Relaxed crystal structures

Y4HgTe3 (Cmmm), relaxed in r2SCAN+rVV10:
{"group": "Cmmm", "cell": {"a": 8.907, "b": 12.309, "c": 4.22}, "sites": [["Y", "4g", 0.265, 0, 0], ["Y", "4j", 0, 0.2604, 0.5], ["Hg", "2c", 0.5, 0, 0.5], ["Te", "2d", 0, 0, 0.5], ["Te", "4e", 0.25, 0.25, 0]]}

Y4HgTe3 (R-3m), relaxed in r2SCAN+rVV10:
{"group": "R-3m", "cell": {"a": 4.237, "c": 44.272}, "sites": [["Hg", "3a", 0, 0, 0], ["Te", "3b", 0, 0, 0.5], ["Te", "6c", 0, 0, 0.2499], ["Y", "6c", 0, 0, 0.1249], ["Y", "6c", 0, 0, 0.3736]]}

La4Sb2Te (I4/mmm), relaxed in r2SCAN+rVV10:
{"group": "I4/mmm", "cell": {"a": 4.603, "c": 44.377}, "sites": [["La", "4c", 0, 0.5, 0], ["La", "4e", 0, 0, 0.1381], ["La", "4e", 0, 0, 0.2847], ["La", "4e", 0, 0, 0.4279], ["Sb", "4e", 0, 0, 0.058], ["Sb", "4e", 0, 0, 0.2116], ["Te", "4e", 0, 0, 0.3571]]}

La4Sb2Te (I4/mmm), relaxed in revTPSS:
{"group": "I4/mmm", "cell": {"a": 4.594, "c": 44.315}, "sites": [["La", "4c", 0, 0.5, 0], ["La", "4e", 0, 0, 0.1375], ["La", "4e", 0, 0, 0.2847], ["La", "4e", 0, 0, 0.4277], ["Sb", "4e", 0, 0, 0.0572], ["Sb", "4e", 0, 0, 0.2113], ["Te", "4e", 0, 0, 0.3569]]}

La4Sb2Te (I-42d), relaxed in revTPSS:
{"group": "I-42d", "cell": {"a": 9.614, "c": 9.65}, "sites": [["La", "16e", 0.0732, 0.1796, 0.3045], ["Sb", "8d", 0.3762, 0.25, 0.125], ["Te", "4a", 0, 0, 0]]}
